Relaxed structures from a DFT study of InMe3 adsorbed on bare C54-TiSi2(001)

They can include metastable forms and reference structures, such as a clean host or a free molecule. Learned potentials proposed many of the starting structures, and made any amorphous part.

A slab (C3H9InSi64Ti32), relaxed in r2SCAN+rVV10 with the first 48 atoms held:
109
Lattice="12.5473 0 0 -1.763 12.492 0 0 0 27" pbc="T T F"
Si 4.962 0.254 5
Ti 2.242 0.781 5
Si 12.07 1.307 5
Si 9.447 1.816 5
Ti 6.727 2.342 5
Si 4.008 2.869 5
Si 1.384 3.377 5
Ti 11.212 3.904 5
Si 8.493 4.43 5
Si 5.869 4.939 5
Ti 3.15 5.465 5
Si 0.43 5.992 5
Si 10.354 6.5 5
Ti 7.635 7.027 5
Si 4.915 7.553 5
Si 2.292 8.062 5
Ti -0.428 8.588 5
Si 9.4 9.115 5
Si 6.776 9.623 5
Ti 4.057 10.15 5
Si 1.337 10.676 5
Si -1.286 11.184 5
Ti 8.542 11.711 5
Si 5.822 12.238 5
Ti 0 0 7.127
Si 9.828 0.527 7.127
Si 7.204 1.035 7.127
Ti 4.485 1.562 7.127
Si 1.765 2.088 7.127
Si 11.689 2.596 7.127
Ti 8.97 3.123 7.127
Si 6.25 3.65 7.127
Si 3.627 4.158 7.127
Ti 0.907 4.684 7.127
Si 10.735 5.211 7.127
Si 8.112 5.719 7.127
Ti 5.392 6.246 7.127
Si 2.673 6.773 7.127
Si 0.049 7.281 7.127
Ti 9.877 7.808 7.127
Si 7.157 8.334 7.127
Si 4.534 8.842 7.127
Ti 1.815 9.369 7.127
Si -0.905 9.896 7.127
Si 9.019 10.404 7.127
Ti 6.299 10.931 7.127
Si 3.58 11.457 7.127
Si 0.956 11.965 7.127
Ti 6.279 -0.001 9.246
Si 9.892 4.197 9.248
Ti -0.878 6.243 9.247
Ti 8.085 9.367 9.245
Si 3.538 0.56 9.274
Si 0.899 1.099 9.304
Si 8.066 2.057 9.258
Si 5.432 2.54 9.285
Ti 2.708 3.124 9.26
Si -0.025 3.672 9.346
Ti 7.183 4.687 9.349
Si 4.489 5.186 9.26
Si 1.84 5.684 9.271
Si 8.935 6.824 9.292
Si 6.303 7.318 9.26
Ti 3.605 7.812 9.344
Si 0.903 8.308 9.262
Si 10.822 8.79 9.292
Si 5.353 9.944 9.29
Si 2.726 10.436 9.259
Ti 0.023 10.933 9.336
Si 9.893 11.414 9.252
Si 7.242 11.914 9.286
Ti 10.745 1.561 9.351
Si 10.188 3.088 11.347
Si 11.252 0.001 11.359
Ti 8.585 0.731 11.376
Si 3.19 1.916 11.43
Si 7.672 3.149 11.4
Ti 5.044 3.868 11.372
Si 2.304 4.384 11.413
Ti 9.349 5.515 11.391
Si 6.653 6.211 11.39
Si 4.132 6.293 11.403
Ti 1.442 6.987 11.388
Si 11.238 7.45 11.445
Ti 5.758 8.635 11.394
Si 3.066 9.321 11.385
Si 0.546 9.431 11.387
Ti 10.408 10.1 11.398
Ti 2.179 11.752 11.395
Si -0.506 12.414 11.4
Si 5.824 1.176 11.467
Si -0.455 5.067 11.474
Si 8.511 8.182 11.464
Si 7.654 10.541 11.467
Si 4.922 11.303 11.459
Ti 0.445 2.416 11.613
H 11.724 2.082 13.307
C 0.099 2.338 13.876
In 2.411 2.994 13.936
H 2.831 0.351 14.467
H 0.265 1.462 14.509
H -0.214 3.179 14.502
H 1.476 5.494 14.516
H 4.351 1.218 14.789
H 3.232 5.49 14.795
C 3.269 1.242 14.925
C 2.309 4.93 14.945
H 3.041 1.242 15.992
H 2.141 4.799 16.015

A slab (C3H9InSi64Ti32), relaxed in r2SCAN+rVV10 with the first 48 atoms held:
109
Lattice="12.5473 0 0 -1.763 12.492 0 0 0 27" pbc="T T F"
Si 4.962 0.254 5
Ti 2.242 0.781 5
Si 12.07 1.307 5
Si 9.447 1.816 5
Ti 6.727 2.342 5
Si 4.008 2.869 5
Si 1.384 3.377 5
Ti 11.212 3.904 5
Si 8.493 4.43 5
Si 5.869 4.939 5
Ti 3.15 5.465 5
Si 0.43 5.992 5
Si 10.354 6.5 5
Ti 7.635 7.027 5
Si 4.915 7.553 5
Si 2.292 8.062 5
Ti -0.428 8.588 5
Si 9.4 9.115 5
Si 6.776 9.623 5
Ti 4.057 10.15 5
Si 1.337 10.676 5
Si -1.286 11.184 5
Ti 8.542 11.711 5
Si 5.822 12.238 5
Ti 0 0 7.127
Si 9.828 0.527 7.127
Si 7.204 1.035 7.127
Ti 4.485 1.562 7.127
Si 1.765 2.088 7.127
Si 11.689 2.596 7.127
Ti 8.97 3.123 7.127
Si 6.25 3.65 7.127
Si 3.627 4.158 7.127
Ti 0.907 4.684 7.127
Si 10.735 5.211 7.127
Si 8.112 5.719 7.127
Ti 5.392 6.246 7.127
Si 2.673 6.773 7.127
Si 0.049 7.281 7.127
Ti 9.877 7.808 7.127
Si 7.157 8.334 7.127
Si 4.534 8.842 7.127
Ti 1.815 9.369 7.127
Si -0.905 9.896 7.127
Si 9.019 10.404 7.127
Ti 6.299 10.931 7.127
Si 3.58 11.457 7.127
Si 0.956 11.965 7.127
Ti 6.288 0.004 9.233
Si 9.893 4.168 9.249
Si 6.285 7.326 9.25
Ti 8.075 9.362 9.235
Si 2.708 10.463 9.238
Si 9.896 11.388 9.232
Si 3.533 0.582 9.273
Si 0.916 1.063 9.298
Ti 10.762 1.547 9.347
Si 8.077 2.042 9.25
Si 5.427 2.541 9.278
Ti 2.691 3.126 9.283
Ti 7.183 4.683 9.344
Si 4.47 5.199 9.253
Ti -0.872 6.245 9.28
Si 8.936 6.826 9.278
Ti 3.599 7.82 9.335
Si 0.894 8.315 9.291
Si 10.828 8.786 9.273
Si 5.351 9.947 9.279
Ti 0.025 10.934 9.287
Si 7.249 11.912 9.277
Si -0.02 3.678 9.392
Si 1.841 5.685 9.4
Si 3.135 9.39 11.33
Si 9.48 12.46 11.317
Ti 8.593 0.707 11.367
Si 5.881 1.215 11.439
Si 3.319 1.854 11.419
Si 7.721 3.114 11.398
Si 10.211 3.058 11.365
Ti 5.147 3.912 11.364
Ti 9.213 5.451 11.361
Si 6.622 6.243 11.387
Si 4.122 6.298 11.373
Si 11.037 7.49 11.416
Si 8.485 8.147 11.438
Ti 5.768 8.655 11.375
Si 0.569 9.573 11.374
Ti 10.386 10.077 11.39
Ti 2.219 11.781 11.39
Si -0.512 12.3 11.379
Ti 1.397 7.093 11.544
Si 7.67 10.534 11.457
Si 4.927 11.321 11.452
Ti 0.407 2.285 11.596
Si 2.552 4.198 11.606
Si 11.811 5.091 11.554
H 2.021 8.064 13.332
In 0.941 4.946 13.57
C -0.183 2.007 13.674
H 11.787 1.085 13.794
C 1.727 7.133 13.859
H 0.764 1.845 14.21
H 11.81 2.787 14.202
H 2.621 6.848 14.418
H 0.956 7.45 14.566
C 0.784 4.505 15.674
H 1.213 3.529 15.889
H -0.262 4.506 15.974
H 1.32 5.277 16.226

A slab (C3H9InSi64Ti32), relaxed in r2SCAN+rVV10 with the first 48 atoms held:
109
Lattice="12.5473 0 0 -1.763 12.492 0 0 0 27" pbc="T T F"
Si 4.962 0.254 5
Ti 2.242 0.781 5
Si 12.07 1.307 5
Si 9.447 1.816 5
Ti 6.727 2.342 5
Si 4.008 2.869 5
Si 1.384 3.377 5
Ti 11.212 3.904 5
Si 8.493 4.43 5
Si 5.869 4.939 5
Ti 3.15 5.465 5
Si 0.43 5.992 5
Si 10.354 6.5 5
Ti 7.635 7.027 5
Si 4.915 7.553 5
Si 2.292 8.062 5
Ti -0.428 8.588 5
Si 9.4 9.115 5
Si 6.776 9.623 5
Ti 4.057 10.15 5
Si 1.337 10.676 5
Si -1.286 11.184 5
Ti 8.542 11.711 5
Si 5.822 12.238 5
Ti 0 0 7.127
Si 9.828 0.527 7.127
Si 7.204 1.035 7.127
Ti 4.485 1.562 7.127
Si 1.765 2.088 7.127
Si 11.689 2.596 7.127
Ti 8.97 3.123 7.127
Si 6.25 3.65 7.127
Si 3.627 4.158 7.127
Ti 0.907 4.684 7.127
Si 10.735 5.211 7.127
Si 8.112 5.719 7.127
Ti 5.392 6.246 7.127
Si 2.673 6.773 7.127
Si 0.049 7.281 7.127
Ti 9.877 7.808 7.127
Si 7.157 8.334 7.127
Si 4.534 8.842 7.127
Ti 1.815 9.369 7.127
Si -0.905 9.896 7.127
Si 9.019 10.404 7.127
Ti 6.299 10.931 7.127
Si 3.58 11.457 7.127
Si 0.956 11.965 7.127
Si 3.539 0.531 9.241
Si 6.305 7.317 9.232
Ti 8.086 9.371 9.232
Si 2.733 10.436 9.24
Ti 4.517 12.47 9.229
Si 0.915 1.077 9.279
Ti 10.763 1.56 9.305
Si 8.063 2.028 9.253
Si 5.424 2.53 9.274
Ti 2.713 3.131 9.314
Si 4.486 5.212 9.253
Si 1.843 5.726 9.263
Ti 11.654 6.244 9.305
Si 8.947 6.796 9.331
Ti 3.607 7.823 9.323
Si 0.88 8.342 9.258
Si 10.813 8.809 9.29
Si 5.357 9.934 9.278
Ti 0.015 10.936 9.293
Si 9.854 11.46 9.275
Si 7.249 11.92 9.28
Si -0.04 3.684 9.363
Si 9.917 4.154 9.382
Ti 7.173 4.678 9.353
Si 3.341 1.73 11.338
Ti 5.008 3.874 11.332
Si 6.664 6.22 11.323
Si 11.211 0.145 11.388
Ti 8.48 0.656 11.411
Si 7.605 3.094 11.373
Si 2.134 4.578 11.371
Si 4.141 6.311 11.399
Ti 1.519 7.112 11.386
Si 8.478 8.189 11.448
Ti 5.773 8.623 11.377
Si 3.11 9.333 11.358
Si 0.534 9.531 11.368
Ti 10.359 10.146 11.407
Si 7.641 10.581 11.419
Si 4.88 11.233 11.421
Ti 2.2 11.727 11.387
Si -0.487 12.351 11.366
Si 5.848 1.166 11.452
Ti 0.475 2.323 11.533
Si 10.095 2.713 11.497
Si 11.23 7.636 11.459
Ti 9.351 5.537 11.605
Si -0.361 5.405 11.683
H 1.501 1.867 13.313
In 11.363 3.742 13.553
C 8.639 5.494 13.663
H 7.652 5.932 13.843
C 0.722 2.44 13.859
H 8.638 4.517 14.153
H 9.355 6.137 14.194
H 1.284 3.182 14.431
H 0.282 1.72 14.552
C 10.876 3.948 15.641
H 10.026 3.312 15.886
H 10.624 4.98 15.871
H 11.743 3.636 16.222

A slab (C3H9InSi64Ti32), relaxed in r2SCAN+rVV10 with the first 48 atoms held:
109
Lattice="12.5473 0 0 -1.763 12.492 0 0 0 27" pbc="T T F"
Si 4.962 0.254 5
Ti 2.242 0.781 5
Si 12.07 1.307 5
Si 9.447 1.816 5
Ti 6.727 2.342 5
Si 4.008 2.869 5
Si 1.384 3.377 5
Ti 11.212 3.904 5
Si 8.493 4.43 5
Si 5.869 4.939 5
Ti 3.15 5.465 5
Si 0.43 5.992 5
Si 10.354 6.5 5
Ti 7.635 7.027 5
Si 4.915 7.553 5
Si 2.292 8.062 5
Ti -0.428 8.588 5
Si 9.4 9.115 5
Si 6.776 9.623 5
Ti 4.057 10.15 5
Si 1.337 10.676 5
Si -1.286 11.184 5
Ti 8.542 11.711 5
Si 5.822 12.238 5
Ti 0 0 7.127
Si 9.828 0.527 7.127
Si 7.204 1.035 7.127
Ti 4.485 1.562 7.127
Si 1.765 2.088 7.127
Si 11.689 2.596 7.127
Ti 8.97 3.123 7.127
Si 6.25 3.65 7.127
Si 3.627 4.158 7.127
Ti 0.907 4.684 7.127
Si 10.735 5.211 7.127
Si 8.112 5.719 7.127
Ti 5.392 6.246 7.127
Si 2.673 6.773 7.127
Si 0.049 7.281 7.127
Ti 9.877 7.808 7.127
Si 7.157 8.334 7.127
Si 4.534 8.842 7.127
Ti 1.815 9.369 7.127
Si -0.905 9.896 7.127
Si 9.019 10.404 7.127
Ti 6.299 10.931 7.127
Si 3.58 11.457 7.127
Si 0.956 11.965 7.127
Ti 6.268 0.003 9.246
Ti 2.702 3.12 9.245
Si 9.871 4.21 9.234
Ti -0.873 6.247 9.24
Ti 8.077 9.377 9.239
Si 9.875 11.405 9.241
Si 3.526 0.58 9.295
Si 0.909 1.078 9.304
Ti 10.755 1.576 9.309
Si 8.068 2.046 9.291
Si 5.44 2.546 9.293
Si -0.039 3.675 9.341
Ti 7.174 4.691 9.325
Si 4.478 5.177 9.263
Si 1.85 5.665 9.292
Si 8.932 6.825 9.282
Si 6.296 7.316 9.263
Si 0.909 8.304 9.261
Si 10.823 8.788 9.282
Si 5.353 9.956 9.293
Si 2.726 10.44 9.263
Ti 0.026 10.932 9.328
Si 7.246 11.938 9.347
Ti 3.603 7.807 9.354
Si 11.267 0.058 11.34
Si 10.236 3.113 11.314
Si 5.855 1.203 11.449
Si 7.699 3.237 11.375
Ti 5.008 3.853 11.399
Si 2.212 4.316 11.443
Ti 9.344 5.523 11.388
Si 6.667 6.196 11.395
Si 4.148 6.289 11.392
Ti 1.43 6.977 11.387
Si 11.233 7.458 11.438
Si 8.513 8.167 11.44
Ti 5.774 8.642 11.385
Si 3.058 9.325 11.391
Si 0.545 9.426 11.386
Ti 10.414 10.102 11.384
Ti 2.198 11.758 11.403
Si -0.505 12.382 11.402
Si 3.111 1.916 11.45
Si -0.483 5.091 11.471
Si 7.707 10.542 11.477
Si 4.989 11.308 11.457
Ti 8.668 0.807 11.56
Ti 0.301 2.348 11.567
H 0.74 2.975 13.535
H 7.907 0.995 13.55
In 10.987 0.877 13.819
C -0.135 2.605 14.116
C 8.797 1.275 14.154
H 8.662 2.327 14.406
H 11.835 3.496 14.364
H -1.61 11.414 14.717
H 9.27 10.785 14.766
H 0.359 2.234 15.019
C 9.903 11.65 14.976
H 8.652 0.667 15.051
H 9.855 11.861 16.047

A slab (C3H9InSi64Ti32), relaxed in r2SCAN+rVV10 with the first 48 atoms held:
109
Lattice="12.5473 0 0 -1.763 12.492 0 0 0 27" pbc="T T F"
Si 4.962 0.254 5
Ti 2.242 0.781 5
Si 12.07 1.307 5
Si 9.447 1.816 5
Ti 6.727 2.342 5
Si 4.008 2.869 5
Si 1.384 3.377 5
Ti 11.212 3.904 5
Si 8.493 4.43 5
Si 5.869 4.939 5
Ti 3.15 5.465 5
Si 0.43 5.992 5
Si 10.354 6.5 5
Ti 7.635 7.027 5
Si 4.915 7.553 5
Si 2.292 8.062 5
Ti -0.428 8.588 5
Si 9.4 9.115 5
Si 6.776 9.623 5
Ti 4.057 10.15 5
Si 1.337 10.676 5
Si -1.286 11.184 5
Ti 8.542 11.711 5
Si 5.822 12.238 5
Ti 0 0 7.127
Si 9.828 0.527 7.127
Si 7.204 1.035 7.127
Ti 4.485 1.562 7.127
Si 1.765 2.088 7.127
Si 11.689 2.596 7.127
Ti 8.97 3.123 7.127
Si 6.25 3.65 7.127
Si 3.627 4.158 7.127
Ti 0.907 4.684 7.127
Si 10.735 5.211 7.127
Si 8.112 5.719 7.127
Ti 5.392 6.246 7.127
Si 2.673 6.773 7.127
Si 0.049 7.281 7.127
Ti 9.877 7.808 7.127
Si 7.157 8.334 7.127
Si 4.534 8.842 7.127
Ti 1.815 9.369 7.127
Si -0.905 9.896 7.127
Si 9.019 10.404 7.127
Ti 6.299 10.931 7.127
Si 3.58 11.457 7.127
Si 0.956 11.965 7.127
Si 3.765 0.346 9.186
Si 0.775 1.145 9.229
Si 8.046 2.078 9.249
Ti 11.648 6.244 9.246
Si 0.875 8.333 9.235
Ti 8.086 9.366 9.249
Ti 4.556 12.479 9.242
Ti 10.752 1.567 9.325
Si 5.426 2.541 9.346
Si 9.88 4.17 9.272
Ti 7.154 4.705 9.342
Si 4.44 5.238 9.322
Si 1.854 5.713 9.255
Si 8.913 6.808 9.279
Si 6.302 7.341 9.261
Ti 3.596 7.822 9.258
Si 10.807 8.82 9.307
Si 5.349 9.936 9.284
Si 2.771 10.36 9.304
Ti 0.027 10.937 9.322
Si 9.905 11.384 9.282
Si 7.252 11.928 9.26
Ti 2.703 3.129 9.364
Si -0.029 3.699 9.362
Si 2.409 0.956 10.911
Si 11.252 0.035 11.315
Si 0.475 9.466 11.3
Ti 8.6 0.769 11.361
Si 10.231 3.04 11.401
Si 7.722 3.172 11.382
Ti 5.149 3.981 11.413
Si 1.758 4.556 11.395
Ti 9.318 5.479 11.386
Si 6.602 6.258 11.398
Ti 1.32 7.04 11.373
Si 11.165 7.482 11.405
Si 8.521 8.063 11.412
Ti 5.808 8.685 11.42
Si 3.109 9.086 11.404
Si 7.595 10.695 11.367
Si 5.016 11.284 11.425
Si 5.832 1.185 11.47
Si -0.628 5.114 11.547
Si 4.029 6.54 11.45
Ti 10.269 10.044 11.53
Ti 0.315 2.257 11.613
Ti 2.277 11.602 11.567
Si 3.017 2.819 12.203
In -0.624 12.093 12.855
H 9.964 9.67 13.578
H 2.471 12.203 13.581
H -0.034 2.478 13.701
C 1.49 11.727 13.821
C 10.799 10.347 13.873
C 0.393 1.495 13.999
H 1.658 10.696 14.138
H -0.98 9.706 14.307
H 12.124 1.028 14.559
H 1.208 1.75 14.678
H 10.347 10.946 14.667
H 1.213 12.308 14.706

A slab (C3H9InSi64Ti32), relaxed in r2SCAN+rVV10 with the first 48 atoms held:
109
Lattice="12.5473 0 0 -1.763 12.492 0 0 0 27" pbc="T T F"
Si 4.962 0.254 5
Ti 2.242 0.781 5
Si 12.07 1.307 5
Si 9.447 1.816 5
Ti 6.727 2.342 5
Si 4.008 2.869 5
Si 1.384 3.377 5
Ti 11.212 3.904 5
Si 8.493 4.43 5
Si 5.869 4.939 5
Ti 3.15 5.465 5
Si 0.43 5.992 5
Si 10.354 6.5 5
Ti 7.635 7.027 5
Si 4.915 7.553 5
Si 2.292 8.062 5
Ti -0.428 8.588 5
Si 9.4 9.115 5
Si 6.776 9.623 5
Ti 4.057 10.15 5
Si 1.337 10.676 5
Si -1.286 11.184 5
Ti 8.542 11.711 5
Si 5.822 12.238 5
Ti 0 0 7.127
Si 9.828 0.527 7.127
Si 7.204 1.035 7.127
Ti 4.485 1.562 7.127
Si 1.765 2.088 7.127
Si 11.689 2.596 7.127
Ti 8.97 3.123 7.127
Si 6.25 3.65 7.127
Si 3.627 4.158 7.127
Ti 0.907 4.684 7.127
Si 10.735 5.211 7.127
Si 8.112 5.719 7.127
Ti 5.392 6.246 7.127
Si 2.673 6.773 7.127
Si 0.049 7.281 7.127
Ti 9.877 7.808 7.127
Si 7.157 8.334 7.127
Si 4.534 8.842 7.127
Ti 1.815 9.369 7.127
Si -0.905 9.896 7.127
Si 9.019 10.404 7.127
Ti 6.299 10.931 7.127
Si 3.58 11.457 7.127
Si 0.956 11.965 7.127
Si 0.925 1.045 9.249
Si 8.193 1.985 9.227
Si 5.206 2.774 9.185
Ti 2.652 3.136 9.244
Si 6.334 7.282 9.235
Ti 8.106 9.37 9.241
Si 3.545 0.585 9.348
Ti 10.763 1.557 9.331
Si -0.044 3.684 9.257
Si 9.853 4.227 9.289
Ti 7.182 4.679 9.323
Si 4.44 5.253 9.314
Si 1.859 5.682 9.284
Ti -0.879 6.251 9.254
Si 8.946 6.796 9.309
Ti 3.609 7.796 9.251
Si 0.902 8.279 9.261
Si 10.838 8.813 9.276
Si 5.352 9.898 9.252
Si 2.767 10.376 9.32
Ti 0.052 10.912 9.341
Si 9.875 11.445 9.271
Si 7.235 11.906 9.349
Ti 4.501 12.489 9.365
Si 6.572 2.197 10.912
Si 10.255 3.081 11.332
Si 6.72 6.147 11.305
Si 11.287 0.085 11.405
Ti 0.378 2.355 11.362
Si 2.201 4.343 11.424
Si -0.386 4.899 11.36
Si 4.076 6.552 11.409
Ti 1.388 6.934 11.421
Si 11.218 7.574 11.402
Si 8.577 8.145 11.407
Ti 5.885 8.573 11.376
Si 0.603 9.367 11.398
Ti 10.429 10.139 11.388
Si 5.389 11.038 11.4
Ti 2.075 11.637 11.411
Si -0.512 12.443 11.378
Si 3.158 1.937 11.473
Ti 9.484 5.576 11.533
Si 3.176 9.059 11.452
Si 7.808 10.528 11.519
Ti 8.635 0.821 11.552
Ti 4.945 4.035 11.593
Si 5.954 0.328 12.198
In 7.845 3.537 12.883
H 4.752 4.598 13.643
H 9.787 6.024 13.56
H 8.838 0.806 13.746
C 5.639 3.944 13.802
C 8.957 5.338 13.851
C 8.453 1.767 14.144
H 5.279 2.972 14.148
H 8.18 5.977 14.273
H 6.127 4.446 14.642
H 9.28 2.158 14.741
H 9.407 4.748 14.654
H 7.62 1.488 14.79

A slab (C3H9InSi64Ti32), relaxed in r2SCAN+rVV10 with the first 48 atoms held:
109
Lattice="12.5473 0 0 -1.763 12.492 0 0 0 27" pbc="T T F"
Si 4.962 0.254 5
Ti 2.242 0.781 5
Si 12.07 1.307 5
Si 9.447 1.816 5
Ti 6.727 2.342 5
Si 4.008 2.869 5
Si 1.384 3.377 5
Ti 11.212 3.904 5
Si 8.493 4.43 5
Si 5.869 4.939 5
Ti 3.15 5.465 5
Si 0.43 5.992 5
Si 10.354 6.5 5
Ti 7.635 7.027 5
Si 4.915 7.553 5
Si 2.292 8.062 5
Ti -0.428 8.588 5
Si 9.4 9.115 5
Si 6.776 9.623 5
Ti 4.057 10.15 5
Si 1.337 10.676 5
Si -1.286 11.184 5
Ti 8.542 11.711 5
Si 5.822 12.238 5
Ti 0 0 7.127
Si 9.828 0.527 7.127
Si 7.204 1.035 7.127
Ti 4.485 1.562 7.127
Si 1.765 2.088 7.127
Si 11.689 2.596 7.127
Ti 8.97 3.123 7.127
Si 6.25 3.65 7.127
Si 3.627 4.158 7.127
Ti 0.907 4.684 7.127
Si 10.735 5.211 7.127
Si 8.112 5.719 7.127
Ti 5.392 6.246 7.127
Si 2.673 6.773 7.127
Si 0.049 7.281 7.127
Ti 9.877 7.808 7.127
Si 7.157 8.334 7.127
Si 4.534 8.842 7.127
Ti 1.815 9.369 7.127
Si -0.905 9.896 7.127
Si 9.019 10.404 7.127
Ti 6.299 10.931 7.127
Si 3.58 11.457 7.127
Si 0.956 11.965 7.127
Ti 6.284 0.005 9.236
Si 3.531 0.544 9.249
Ti 11.654 6.248 9.236
Si 6.281 7.335 9.243
Ti 8.07 9.366 9.227
Ti 10.779 1.548 9.325
Si 8.097 2.057 9.257
Si 5.48 2.555 9.277
Si -0.019 3.675 9.339
Si 9.878 4.178 9.26
Ti 7.189 4.707 9.318
Si 4.471 5.206 9.262
Si 1.851 5.694 9.27
Si 8.919 6.831 9.285
Ti 3.572 7.84 9.348
Si 0.867 8.345 9.271
Si 10.814 8.802 9.273
Si 5.34 9.952 9.268
Si 2.719 10.46 9.258
Ti 0.022 10.91 9.274
Si 9.844 11.396 9.259
Si 7.241 11.916 9.283
Si 0.963 1.01 9.391
Ti 2.724 3.096 9.412
Ti 8.601 0.744 11.39
Si 5.943 1.197 11.425
Si 10.233 3.052 11.373
Si 7.742 3.177 11.38
Ti 5.197 3.981 11.365
Si 1.89 4.496 11.383
Ti 9.326 5.514 11.376
Si 4.089 6.324 11.383
Si 6.634 6.255 11.372
Ti 1.392 7.048 11.385
Si 11.214 7.477 11.415
Si 8.362 8.138 11.442
Ti 5.71 8.654 11.371
Si 3.027 9.376 11.405
Si 0.457 9.535 11.394
Ti 10.247 9.985 11.415
Si 7.61 10.563 11.427
Si 4.944 11.27 11.428
Ti 2.195 11.814 11.363
Si 9.43 12.483 11.395
Ti 0.249 2.293 11.534
Si -0.581 5.138 11.513
Si -0.691 11.976 11.465
Si 3.678 2.05 11.796
H 12.116 2.758 13.434
C 4.176 3.147 13.411
H 4.884 4.027 13.382
In 2.059 0.742 13.471
H 3.285 3.582 13.869
C 0.418 2.265 13.96
H 4.651 2.454 14.109
H 0.941 3.067 14.484
H -0.093 1.646 14.702
H 2.045 12.169 15.291
C 2.845 0.173 15.403
H 0.384 11.987 15.893
H 2.968 1.069 16.013

A slab (C3H9InSi64Ti32), relaxed in r2SCAN+rVV10 with the first 48 atoms held:
109
Lattice="12.5473 0 0 -1.763 12.492 0 0 0 27" pbc="T T F"
Si 4.962 0.254 5
Ti 2.242 0.781 5
Si 12.07 1.307 5
Si 9.447 1.816 5
Ti 6.727 2.342 5
Si 4.008 2.869 5
Si 1.384 3.377 5
Ti 11.212 3.904 5
Si 8.493 4.43 5
Si 5.869 4.939 5
Ti 3.15 5.465 5
Si 0.43 5.992 5
Si 10.354 6.5 5
Ti 7.635 7.027 5
Si 4.915 7.553 5
Si 2.292 8.062 5
Ti -0.428 8.588 5
Si 9.4 9.115 5
Si 6.776 9.623 5
Ti 4.057 10.15 5
Si 1.337 10.676 5
Si -1.286 11.184 5
Ti 8.542 11.711 5
Si 5.822 12.238 5
Ti 0 0 7.127
Si 9.828 0.527 7.127
Si 7.204 1.035 7.127
Ti 4.485 1.562 7.127
Si 1.765 2.088 7.127
Si 11.689 2.596 7.127
Ti 8.97 3.123 7.127
Si 6.25 3.65 7.127
Si 3.627 4.158 7.127
Ti 0.907 4.684 7.127
Si 10.735 5.211 7.127
Si 8.112 5.719 7.127
Ti 5.392 6.246 7.127
Si 2.673 6.773 7.127
Si 0.049 7.281 7.127
Ti 9.877 7.808 7.127
Si 7.157 8.334 7.127
Si 4.534 8.842 7.127
Ti 1.815 9.369 7.127
Si -0.905 9.896 7.127
Si 9.019 10.404 7.127
Ti 6.299 10.931 7.127
Si 3.58 11.457 7.127
Si 0.956 11.965 7.127
Ti 7.175 4.69 9.23
Si 1.808 5.757 9.243
Si 8.982 6.732 9.244
Ti 3.611 7.814 9.236
Si 5.405 9.85 9.25
Ti 6.26 0.015 9.346
Si 3.563 0.531 9.27
Si 0.956 0.977 9.324
Ti 10.765 1.561 9.271
Si 8.02 2.153 9.275
Si 5.396 2.652 9.256
Si 0.003 3.62 9.275
Si 9.911 4.108 9.264
Si 4.443 5.261 9.278
Ti -0.879 6.24 9.332
Si 6.339 7.233 9.281
Si 0.867 8.389 9.278
Si 10.785 8.887 9.286
Ti 8.09 9.362 9.332
Si 2.76 10.351 9.272
Ti 0.025 10.932 9.276
Si 7.207 11.987 9.252
Ti 2.696 3.107 9.399
Si 9.851 11.498 9.375
Si 2.186 4.682 11.34
Ti 2.488 11.726 11.346
Ti 8.293 0.785 11.362
Si 5.646 1.558 11.392
Ti 0.447 2.293 11.392
Si 10.122 2.835 11.404
Si 7.57 3.467 11.437
Ti 4.897 4.015 11.38
Si -0.332 4.762 11.409
Ti 9.494 5.411 11.373
Ti 1.28 7.079 11.386
Si 11.106 7.687 11.377
Si 8.566 7.808 11.355
Ti 5.923 8.524 11.379
Si 3.19 9.019 11.448
Si 0.652 9.705 11.43
Si 5.077 10.943 11.383
Si 7.567 10.88 11.367
Si 6.801 5.863 11.453
Si 4.005 6.644 11.456
Ti 10.294 10.145 11.517
Si -0.076 12.139 11.507
Si 10.863 0.478 11.562
Si 3.193 1.674 11.656
H 9.898 9.254 13.394
C 2.789 2.239 13.466
In 10.766 12.305 13.507
H 1.762 2.621 13.609
H 3.437 3.058 13.805
C 10.02 10.202 13.958
H 2.914 1.397 14.153
H 9.052 10.384 14.429
H 10.75 9.948 14.731
H 0.227 1.797 15.397
C 0.226 0.711 15.458
H 1.161 0.374 15.905
H 11.94 0.387 16.081
